Relaxed structures from a DFT study of a vacancy of B next to a vacancy of N in BN (F-43m)

They can include metastable forms and reference structures, such as a clean host or a free molecule. Learned potentials proposed many of the starting structures, and made any amorphous part.

A periodic cell (127 B and 127 N atoms), relaxed in DD-r2SCAN (22.4% exact exchange):
254
Lattice="-7.1836 7.1836 7.1836 7.1836 -7.1836 7.1836 7.1836 7.1836 -7.1836" pbc="T T T"
B 6.974 5.205 -5.205
N 8.074 4.508 -4.508
N 6.299 6.28 -4.499
N 4.472 8.082 -4.473
B 7.158 3.56 -3.56
B 5.358 5.375 -3.569
N 4.49 2.693 -2.693
N 8.078 2.694 -2.694
N 6.28 4.484 -2.687
N 4.49 6.286 -2.694
N 2.69 8.08 -2.691
B 3.578 1.797 -1.797
B 7.178 1.788 -1.788
B 10.789 1.786 -1.786
B 5.377 3.585 -1.786
B 8.98 3.59 -1.789
B 3.587 5.386 -1.795
B 7.182 5.384 -1.784
B 5.392 7.181 -1.8
B 3.598 8.97 -1.806
N 0.974 0.954 -0.953
N 4.479 0.89 -0.89
N 8.079 0.899 -0.898
N 11.676 0.893 -0.893
N 2.71 2.711 -0.898
N 6.28 2.689 -0.894
N 9.875 2.696 -0.899
N 4.492 4.493 -0.896
N 8.079 4.489 -0.896
N 2.693 6.286 -0.9
N 6.287 6.285 -0.898
N 0.898 8.082 -0.896
N 4.494 8.078 -0.903
N 2.699 9.871 -0.902
N 0.903 11.682 -0.883
B 3.595 -0.009 0.01
B 7.186 0 0
B 10.787 0.006 -0.006
B 1.747 1.782 -0.043
B 5.383 1.791 0.003
B 8.983 1.797 0.001
B 3.585 3.595 -0.007
B 7.181 3.59 0.006
B 1.79 5.383 -0.004
B 5.386 5.388 0.002
B 0 7.18 0
B 3.593 7.178 -0.002
B 1.799 8.968 -0.001
B 0.009 10.772 0.01
N 4.493 -0.9 0.9
N 8.081 -0.895 0.895
N 11.673 -0.892 0.892
N 2.684 0.884 0.904
N 6.284 0.896 0.899
N 9.874 0.902 0.897
N 0.891 2.694 0.892
N 4.489 2.693 0.898
N 8.079 2.695 0.899
N 2.69 4.489 0.895
N 6.283 4.49 0.898
N 0.895 6.286 0.895
N 4.488 6.285 0.896
N -0.897 8.082 0.899
N 2.694 8.08 0.896
N 0.899 9.874 0.9
N -0.884 11.682 0.904
N -0.954 0.954 0.974
B 12.584 0.043 1.748
B -0.044 1.782 1.748
B 3.605 -1.786 1.786
B 7.19 -1.794 1.794
B 10.779 -1.781 1.781
B 5.399 0.001 1.799
B 8.984 0.005 1.791
B 3.614 1.825 1.809
B 7.185 1.797 1.796
B 10.778 1.802 1.794
B 1.78 3.588 1.781
B 5.387 3.596 1.798
B 8.976 3.598 1.799
B -0.005 5.383 1.791
B 3.586 5.385 1.793
B 7.178 5.393 1.801
B 1.793 7.176 1.794
B 5.386 7.183 1.8
B -0.002 8.968 1.799
B 3.593 8.973 1.798
B 1.785 10.761 1.786
B 1.978 0.209 1.979
N 4.481 -2.687 2.688
N 8.082 -2.687 2.687
N 11.67 -2.695 2.695
N 2.675 -0.891 2.676
N 6.286 -0.896 2.695
N 9.877 -0.895 2.69
N 0.903 0.884 2.685
N 4.496 0.903 2.7
N 8.081 0.9 2.694
N -0.898 2.711 2.711
N 2.694 2.696 2.695
N 6.286 2.691 2.691
N 9.871 2.698 2.697
N 0.894 4.489 2.69
N 4.485 4.487 2.688
N 8.078 4.493 2.695
N -0.9 6.286 2.694
N 2.686 6.284 2.687
N 6.281 6.287 2.692
N -2.692 8.08 2.691
N 0.895 8.08 2.695
N 4.487 8.083 2.692
N -0.903 9.871 2.7
N 2.687 9.886 2.688
B 3.594 -3.594 3.595
B 7.191 -3.592 3.593
B 10.766 -3.594 3.594
B 1.785 -1.786 3.606
B 5.394 -1.797 3.594
B 8.982 -1.793 3.586
B 0.009 -0.009 3.596
B 3.623 0.025 3.624
B 7.189 0.002 3.594
B 10.772 0.007 3.585
B -1.798 1.797 3.578
B 1.808 1.825 3.615
B 5.397 1.806 3.599
B 8.981 1.796 3.588
B -0.008 3.595 3.585
B 3.593 3.601 3.594
B 7.176 3.599 3.589
B -1.796 5.386 3.588
B 1.792 5.385 3.586
B 5.381 5.39 3.595
B -0.003 7.178 3.594
B 3.592 7.176 3.593
B -1.807 8.97 3.599
B 1.797 8.973 3.594
N 4.488 -4.489 4.489
N 8.085 -4.472 4.472
N 2.687 -2.687 4.482
N 6.283 -2.692 4.488
N 9.88 -2.688 4.486
N 0.899 -0.9 4.494
N 4.489 -0.895 4.49
N 8.082 -0.896 4.488
N -0.891 0.89 4.48
N 2.699 0.903 4.496
N 6.289 0.903 4.494
N -2.694 2.693 4.491
N 0.897 2.693 4.489
N 4.49 2.693 4.491
N 8.081 2.694 4.491
N -0.897 4.493 4.493
N 2.687 4.487 4.486
N 6.285 4.473 4.473
N -2.695 6.286 4.491
N 0.895 6.285 4.488
N 4.472 6.282 4.472
N -4.474 8.082 4.473
N -0.903 8.078 4.494
N 2.691 8.083 4.488
B 7.212 -5.424 5.424
B 5.397 -3.606 5.397
B 8.977 -3.595 5.382
B 3.593 -1.797 5.394
B 7.184 -1.8 5.387
B 1.799 0.001 5.4
B 5.395 0.005 5.396
B 8.979 -0.002 5.386
B 0.002 1.791 5.384
B 3.598 1.806 5.398
B 7.186 1.8 5.393
B -1.786 3.585 5.378
B 1.797 3.596 5.388
B 5.386 3.606 5.386
B 8.992 3.569 5.359
B -3.57 5.375 5.359
B 0.001 5.388 5.386
B 3.594 5.39 5.382
B 7.14 5.436 5.401
B -1.801 7.181 5.393
B 1.799 7.183 5.387
B 5.423 7.154 5.424
N 6.229 6.209 6.23
N 6.29 -4.493 6.291
N 4.487 -2.692 6.284
N 8.08 -2.691 6.282
N 2.694 -0.896 6.287
N 6.284 -0.896 6.285
N 0.898 0.896 6.285
N 4.494 0.903 6.29
N -0.895 2.689 6.281
N 2.69 2.691 6.287
N 6.293 2.704 6.294
N -2.688 4.484 6.281
N 0.897 4.49 6.284
N 4.472 4.473 6.286
N -4.499 6.28 6.3
N -0.899 6.285 6.288
N 2.691 6.287 6.282
B -5.206 5.205 6.975
B 5.401 5.436 7.141
B 5.423 -5.424 7.213
B 3.592 -3.592 7.191
B 7.177 -3.604 7.178
B 1.793 -1.794 7.191
B 5.386 -1.8 7.185
B 0 0 7.187
B 3.593 0.002 7.189
B -1.789 1.788 7.179
B 1.795 1.797 7.186
B 5.392 1.8 7.187
B -3.561 3.56 7.159
B 0.005 3.59 7.182
B 3.588 3.599 7.176
B -1.785 5.384 7.183
B 1.8 5.393 7.179
N 4.472 -4.472 8.086
N 2.686 -2.687 8.083
N 6.281 -2.691 8.081
N 0.895 -0.895 8.082
N 4.488 -0.896 8.082
N -0.899 0.899 8.08
N 2.693 0.9 8.082
N -2.695 2.694 8.078
N 0.898 2.695 8.08
N 4.49 2.694 8.082
N -4.509 4.508 8.074
N -0.897 4.489 8.08
N 2.694 4.493 8.078
B 5.381 -3.595 8.978
B 3.586 -1.793 8.982
B 1.79 0.005 8.985
B 5.386 -0.002 8.98
B 0 1.797 8.983
B 3.587 1.796 8.982
B -1.79 3.59 8.981
B 1.798 3.598 8.977
B 5.358 3.569 8.993
N 4.485 -2.688 9.88
N 2.69 -0.895 9.878
N 0.896 0.902 9.875
N -0.9 2.696 9.876
N 2.696 2.698 9.872
B 3.593 -3.594 10.767
B 1.78 -1.781 10.78
B -0.007 0.006 10.788
B 3.585 0.007 10.773
B -1.787 1.786 10.79
B 1.793 1.802 10.779
N 2.694 -2.695 11.671
N 0.891 -0.892 11.673
N -0.894 0.893 11.677
B 1.747 0.043 12.585

A periodic cell (127 B and 127 N atoms, charge -1, net moment 1 μB), relaxed in DD-r2SCAN (22.4% exact exchange):
254
Lattice="-7.1836 7.1836 7.1836 7.1836 -7.1836 7.1836 7.1836 7.1836 -7.1836" pbc="T T T"
N 6.317 6.288 -4.52
N 4.485 8.083 -4.486
B 3.597 3.595 -3.597
B 5.399 5.386 -3.606
N 4.496 2.699 -2.698
N 8.082 2.693 -2.693
N 2.701 4.496 -2.7
N 6.291 4.492 -2.7
N 4.499 6.288 -2.703
N 2.693 8.084 -2.692
B 3.586 1.799 -1.798
B 7.182 1.795 -1.795
B 1.801 3.588 -1.8
B 5.389 3.594 -1.799
B 8.98 3.59 -1.793
B 3.597 5.388 -1.801
B 7.185 5.389 -1.798
B 1.796 7.184 -1.795
B 5.391 7.183 -1.801
B 3.59 8.982 -1.794
B 1.789 10.792 -1.78
N 4.486 0.896 -0.895
N 8.08 0.898 -0.897
N 11.668 0.9 -0.897
N 0.947 0.969 -0.936
N 2.713 2.711 -0.899
N 6.285 2.694 -0.898
N 9.875 2.695 -0.896
N 0.898 4.49 -0.899
N 4.497 4.495 -0.901
N 8.08 4.491 -0.898
N 2.696 6.286 -0.901
N 6.287 6.287 -0.9
N 0.898 8.082 -0.897
N 4.491 8.081 -0.9
N 2.693 9.881 -0.893
N 0.894 11.698 -0.861
B 3.579 -0.004 0.004
B 7.183 0 0
B 10.782 0.002 -0.002
B 1.767 1.771 -0.033
B 5.382 1.792 -0.001
B 8.979 1.798 0.002
B 3.591 3.591 -0.008
B 7.181 3.592 0.002
B 1.795 5.384 -0.003
B 5.388 5.388 -0.001
B 0 7.183 0
B 3.593 7.181 0
B 1.796 8.979 0.003
B 0.004 10.788 0.004
N 4.492 -0.903 0.902
N 8.082 -0.896 0.897
N 2.675 0.868 0.895
N 6.285 0.896 0.898
N 9.874 0.901 0.9
N 0.896 2.695 0.895
N 4.484 2.686 0.895
N 8.079 2.696 0.9
N 2.693 4.489 0.895
N 6.283 4.488 0.898
N 0.896 6.285 0.897
N 4.49 6.284 0.897
N -0.897 8.082 0.898
N 2.695 8.079 0.898
N 0.902 9.875 0.902
N -0.868 11.692 0.895
B 7.187 -1.795 1.795
B 1.807 -0.042 1.794
B 5.387 -0.003 1.796
B 8.98 0.003 1.796
B 12.577 -0.013 1.774
B 0.013 1.79 1.774
B 3.579 1.782 1.79
B 7.18 1.797 1.797
B 10.771 1.8 1.797
B 1.79 3.585 1.786
B 5.381 3.587 1.796
B 8.973 3.598 1.802
B -0.004 5.386 1.796
B 3.589 5.383 1.794
B 7.179 5.39 1.803
B -1.797 7.186 1.797
B 1.795 7.18 1.795
B 5.389 7.18 1.801
B 0.003 8.98 1.796
B 3.597 8.974 1.8
B -1.783 10.788 1.79
B 1.803 10.768 1.802
B 0.041 12.56 1.794
N 4.495 -2.699 2.698
N 8.084 -2.688 2.689
N 2.696 -0.911 2.694
N 6.287 -0.898 2.695
N 9.879 -0.895 2.692
N 0.895 0.866 2.664
N 4.486 0.892 2.692
N 8.08 0.901 2.697
N -0.9 2.698 2.697
N 2.688 2.684 2.687
N 6.283 2.69 2.692
N 9.873 2.699 2.7
N -2.699 4.494 2.7
N 0.895 4.488 2.692
N 4.484 4.483 2.689
N 8.077 4.493 2.699
N -0.901 6.286 2.697
N 2.688 6.283 2.689
N 6.283 6.284 2.695
N -2.69 8.084 2.692
N 0.898 8.08 2.695
N 4.491 8.078 2.695
N -0.893 9.88 2.692
N 2.698 9.872 2.698
N -2.685 11.679 2.687
N 0.91 11.671 2.694
B 7.192 -3.593 3.593
B 1.802 -1.803 3.594
B 5.392 -1.799 3.595
B 8.983 -1.794 3.589
B 0.004 -0.004 3.577
B 3.594 -0.004 3.591
B 7.184 0.001 3.594
B 10.775 0.001 3.589
B -1.797 1.797 3.59
B 1.797 1.784 3.577
B 5.384 1.795 3.59
B 8.976 1.802 3.598
B -3.599 3.598 3.599
B -0.001 3.591 3.589
B 3.588 3.586 3.587
B 7.174 3.598 3.599
B -1.803 5.39 3.598
B 1.794 5.384 3.589
B 5.383 5.384 3.598
B -3.598 7.193 3.599
B -0.002 7.183 3.594
B 3.592 7.175 3.593
B -1.795 8.983 3.59
B 1.798 8.975 3.595
B 0.003 10.773 3.591
N 4.492 -4.492 4.493
N 8.086 -4.472 4.475
N 2.697 -2.697 4.493
N 6.287 -2.693 4.49
N 0.9 -0.9 4.486
N 4.49 -0.899 4.491
N 8.083 -0.897 4.49
N -0.896 0.895 4.482
N 2.691 0.892 4.484
N 6.285 0.899 4.491
N -2.697 2.696 4.492
N 0.895 2.684 4.481
N 4.484 2.687 4.485
N 8.079 2.701 4.499
N -4.498 4.497 4.501
N -0.901 4.49 4.492
N 2.687 4.482 4.484
N 6.281 4.478 4.483
N -2.702 6.288 4.499
N 0.896 6.284 4.49
N 4.471 6.28 4.475
N -4.478 8.086 4.483
N -0.899 8.082 4.491
N 2.692 8.079 4.49
B 7.211 -5.416 5.418
B 5.394 -3.597 5.391
B 3.593 -1.797 5.39
B 7.185 -1.799 5.389
B 1.795 -0.002 5.386
B 5.388 0.001 5.389
B 0 1.792 5.383
B 3.59 1.794 5.384
B 7.182 1.802 5.392
B -1.799 3.593 5.39
B 1.795 3.586 5.382
B 5.384 3.597 5.386
B -3.609 5.394 5.403
B -0.001 5.387 5.388
B 3.595 5.383 5.383
B 7.15 5.435 5.433
B -1.802 7.184 5.392
B 1.798 7.182 5.389
B 5.415 7.156 5.418
B 3.596 8.973 5.391
N 6.214 6.236 6.247
N 6.283 -4.485 6.286
N 4.488 -2.692 6.287
N 2.693 -0.897 6.286
N 6.285 -0.897 6.286
N 0.896 0.896 6.284
N 4.489 0.899 6.285
N -0.898 2.692 6.284
N 2.688 2.687 6.283
N 6.288 2.697 6.288
N -2.697 4.49 6.291
N 0.897 4.487 6.283
N 4.472 4.471 6.284
N -4.515 6.289 6.322
N -0.899 6.285 6.287
N 2.693 6.285 6.284
B 5.386 -5.386 7.163
B 3.586 -3.587 7.185
B 7.181 -3.599 7.181
B 1.793 -1.793 7.187
B 5.386 -1.796 7.186
B 0 0 7.185
B 3.591 0.002 7.185
B -1.794 1.793 7.185
B 1.795 1.795 7.183
B 5.391 1.801 7.183
B -3.59 3.589 7.187
B 0.002 3.59 7.184
B 3.592 3.592 7.176
B -5.38 5.38 7.222
B -1.796 5.387 7.187
B 1.799 5.388 7.181
B 5.412 5.416 7.151
N 4.477 -4.478 8.085
N 2.688 -2.689 8.085
N 6.282 -2.691 8.084
N 0.896 -0.896 8.083
N 4.487 -0.896 8.084
N -0.897 0.897 8.082
N 2.695 0.9 8.082
N -2.692 2.691 8.084
N 0.899 2.693 8.081
N 4.497 2.699 8.079
N -4.487 4.486 8.095
N -0.896 4.488 8.082
N 2.694 4.49 8.078
N 4.488 6.287 8.078
N 6.191 -6.192 8.157
B 5.383 -3.588 8.98
B 3.585 -1.79 8.986
B 1.793 0.004 8.987
B 0.003 1.794 8.985
B 3.596 1.802 8.979
B -1.79 3.586 8.984
B 1.8 3.595 8.978
B -3.584 5.38 8.985
B 3.598 5.393 8.969
N 2.69 -0.894 9.883
N 0.899 0.9 9.879
N -0.895 2.692 9.879
N 2.7 2.699 9.872
B 1.78 -1.781 10.795
B -0.003 0.002 10.794
B -1.785 1.785 10.789
B 1.799 1.8 10.782
B -3.586 3.585 10.781
N 0.888 -0.889 11.687
N -0.895 0.895 11.679
B 1.748 0.033 12.617

A periodic cell (127 B and 127 N atoms, charge -2), relaxed in DD-r2SCAN (22.4% exact exchange):
254
Lattice="-7.1836 7.1836 7.1836 7.1836 -7.1836 7.1836 7.1836 7.1836 -7.1836" pbc="T T T"
B 7.223 5.389 -5.388
N 4.502 4.499 -4.499
N 8.094 4.488 -4.487
N 6.318 6.289 -4.512
N 4.47 8.087 -4.468
B 3.6 3.601 -3.6
B 7.188 3.592 -3.592
B 5.403 5.397 -3.611
B 3.593 7.195 -3.594
N 4.498 2.701 -2.701
N 8.083 2.692 -2.691
N 2.703 4.499 -2.702
N 6.292 4.493 -2.698
N 4.498 6.29 -2.701
N 2.687 8.086 -2.685
B 3.585 1.801 -1.801
B 7.183 1.794 -1.794
B 10.791 1.782 -1.782
B 5.39 3.595 -1.801
B 8.984 3.586 -1.789
B 3.598 5.391 -1.804
B 7.187 5.388 -1.797
B 1.795 7.186 -1.795
B 5.391 7.186 -1.803
B 3.587 8.985 -1.793
B 1.786 10.795 -1.779
N 0.966 0.963 -0.963
N 4.485 0.896 -0.896
N 8.08 0.897 -0.897
N 11.674 0.893 -0.892
N 2.714 2.712 -0.903
N 6.284 2.693 -0.898
N 9.877 2.693 -0.893
N 4.497 4.496 -0.902
N 8.081 4.489 -0.895
N 2.696 6.287 -0.901
N 6.287 6.286 -0.899
N 0.896 8.083 -0.895
N 4.489 8.082 -0.898
N 2.69 9.882 -0.89
N 0.893 11.696 -0.864
B 3.573 -0.004 0.004
B 7.183 0 0
B 10.793 0.002 -0.001
B 1.751 1.76 -0.037
B 5.379 1.792 -0.001
B 8.984 1.795 0.004
B 3.588 3.589 -0.011
B 7.181 3.591 0.003
B 1.793 5.381 -0.005
B 5.388 5.388 -0.002
B -0.001 7.183 0
B 3.592 7.182 -0.001
B 1.794 8.981 0.005
B 0.002 10.793 0.004
N 4.49 -0.903 0.903
N 8.081 -0.896 0.896
N 11.676 -0.891 0.891
N 2.67 0.864 0.895
N 6.284 0.895 0.898
N 9.875 0.902 0.901
N 0.89 2.69 0.891
N 4.481 2.684 0.894
N 8.078 2.695 0.901
N 2.69 4.487 0.893
N 6.281 4.487 0.897
N 0.894 6.285 0.896
N 4.488 6.284 0.896
N -0.896 8.083 0.898
N 2.694 8.08 0.899
N 0.902 9.876 0.903
N -0.865 11.696 0.895
N -0.964 0.963 0.967
B 3.596 -1.803 1.804
B 7.188 -1.794 1.795
B 10.791 -1.78 1.78
B 1.794 -0.04 1.795
B 5.385 -0.004 1.796
B 8.985 0.005 1.795
B 12.606 0.037 1.753
B -0.038 1.76 1.753
B 3.571 1.779 1.787
B 7.18 1.795 1.796
B 10.779 1.803 1.802
B 1.778 3.575 1.78
B 5.378 3.584 1.794
B 8.974 3.598 1.804
B -0.006 5.381 1.795
B 3.584 5.38 1.791
B 7.177 5.389 1.803
B -1.796 7.186 1.796
B 1.793 7.178 1.795
B 5.387 7.18 1.802
B 0.003 8.981 1.796
B 3.596 8.973 1.802
B -1.78 10.795 1.787
B 1.802 10.77 1.804
N 4.495 -2.7 2.7
N 8.085 -2.686 2.686
N 2.695 -0.912 2.696
N 6.287 -0.899 2.695
N 9.879 -0.892 2.691
N 0.893 0.864 2.671
N 4.484 0.89 2.691
N 8.079 0.901 2.697
N -0.905 2.712 2.716
N 2.683 2.681 2.685
N 6.28 2.686 2.688
N 9.867 2.703 2.704
N -2.704 4.499 2.704
N 0.891 4.487 2.691
N 4.48 4.48 2.685
N 8.075 4.493 2.697
N -0.902 6.287 2.697
N 2.685 6.281 2.686
N 6.281 6.283 2.693
N -2.687 8.086 2.688
N 0.897 8.079 2.695
N 4.49 8.077 2.695
N -0.891 9.882 2.691
N 2.699 9.872 2.7
B 3.601 -3.602 3.602
B 7.195 -3.593 3.593
B 1.802 -1.803 3.598
B 5.393 -1.802 3.598
B 8.986 -1.791 3.586
B 0.002 -0.004 3.575
B 3.591 -0.005 3.592
B 7.185 0.001 3.593
B -1.802 1.801 3.586
B 1.786 1.779 3.573
B 5.381 1.793 3.589
B 8.976 1.805 3.6
B -3.602 3.601 3.602
B -0.013 3.589 3.589
B 3.582 3.582 3.583
B 7.171 3.595 3.595
B -1.806 5.39 3.6
B 1.79 5.38 3.586
B 5.38 5.382 3.597
B -3.596 7.195 3.595
B -0.002 7.182 3.593
B 3.592 7.171 3.593
B -1.794 8.985 3.589
B 1.8 8.973 3.598
N 4.495 -4.496 4.496
N 8.089 -4.469 4.469
N 2.699 -2.7 4.496
N 6.289 -2.694 4.491
N 0.902 -0.903 4.492
N 4.491 -0.901 4.492
N 8.083 -0.896 4.489
N -0.897 0.896 4.486
N 2.69 0.89 4.486
N 6.284 0.898 4.491
N -2.702 2.701 4.5
N 0.892 2.684 4.483
N 4.481 2.684 4.483
N 8.076 2.701 4.5
N -4.501 4.499 4.503
N -0.903 4.496 4.498
N 2.683 4.48 4.481
N 6.279 4.468 4.472
N -2.703 6.29 4.5
N 0.895 6.283 4.489
N 4.467 6.277 4.469
N -4.47 8.087 4.472
N -0.899 8.082 4.491
N 2.693 8.077 4.491
B 7.214 -5.424 5.425
B 5.4 -3.608 5.402
B 8.984 -3.596 5.381
B 3.596 -1.802 5.395
B 7.187 -1.801 5.389
B 1.794 -0.004 5.387
B 5.388 -0.001 5.39
B -0.003 1.792 5.381
B 3.587 1.793 5.383
B 7.181 1.803 5.392
B -1.802 3.595 5.391
B 1.792 3.584 5.38
B 5.381 3.598 5.383
B -3.612 5.397 5.405
B -0.003 5.388 5.389
B 3.595 5.382 5.381
B 7.145 5.431 5.424
B -1.804 7.185 5.392
B 1.8 7.18 5.389
B 5.423 7.152 5.425
N 6.219 6.217 6.221
N 6.29 -4.491 6.291
N 4.49 -2.694 6.29
N 8.083 -2.692 6.282
N 2.694 -0.899 6.288
N 6.285 -0.898 6.287
N 0.896 0.895 6.285
N 4.489 0.898 6.285
N -0.9 2.693 6.286
N 2.687 2.686 6.282
N 6.286 2.698 6.288
N -2.7 4.493 6.294
N 0.896 4.487 6.283
N 4.47 4.468 6.28
N -4.514 6.289 6.32
N -0.9 6.286 6.289
N 2.691 6.283 6.282
B 5.422 5.431 7.147
B 5.423 -5.424 7.215
B 3.592 -3.593 7.196
B 7.181 -3.61 7.182
B 1.793 -1.794 7.19
B 5.387 -1.801 7.188
B -0.001 0 7.185
B 3.592 0.001 7.186
B -1.795 1.794 7.185
B 1.795 1.795 7.182
B 5.391 1.803 7.182
B -3.593 3.592 7.189
B 0.001 3.591 7.183
B 3.593 3.595 7.172
B -5.39 5.389 7.224
B -1.799 5.388 7.188
B 1.801 5.389 7.179
N 4.467 -4.469 8.091
N 2.685 -2.686 8.087
N 6.281 -2.692 8.085
N 0.894 -0.896 8.083
N 4.488 -0.896 8.084
N -0.899 0.897 8.082
N 2.696 0.901 8.081
N -2.693 2.692 8.085
N 0.899 2.695 8.08
N 4.498 2.701 8.077
N -4.489 4.488 8.096
N -0.897 4.489 8.083
N 2.696 4.493 8.076
B 5.38 -3.596 8.986
B 3.584 -1.791 8.988
B 1.793 0.005 8.987
B 0.003 1.795 8.985
B 3.598 1.805 8.977
B -1.791 3.586 8.986
B 1.803 3.598 8.975
N 2.69 -0.892 9.881
N 0.899 0.902 9.876
N -0.895 2.693 9.878
N 2.703 2.703 9.869
B 1.778 -1.78 10.793
B -0.003 0.002 10.794
B -1.783 1.782 10.792
B 1.801 1.803 10.78
N 0.89 -0.891 11.678
N -0.894 0.893 11.676
B 1.751 0.037 12.608
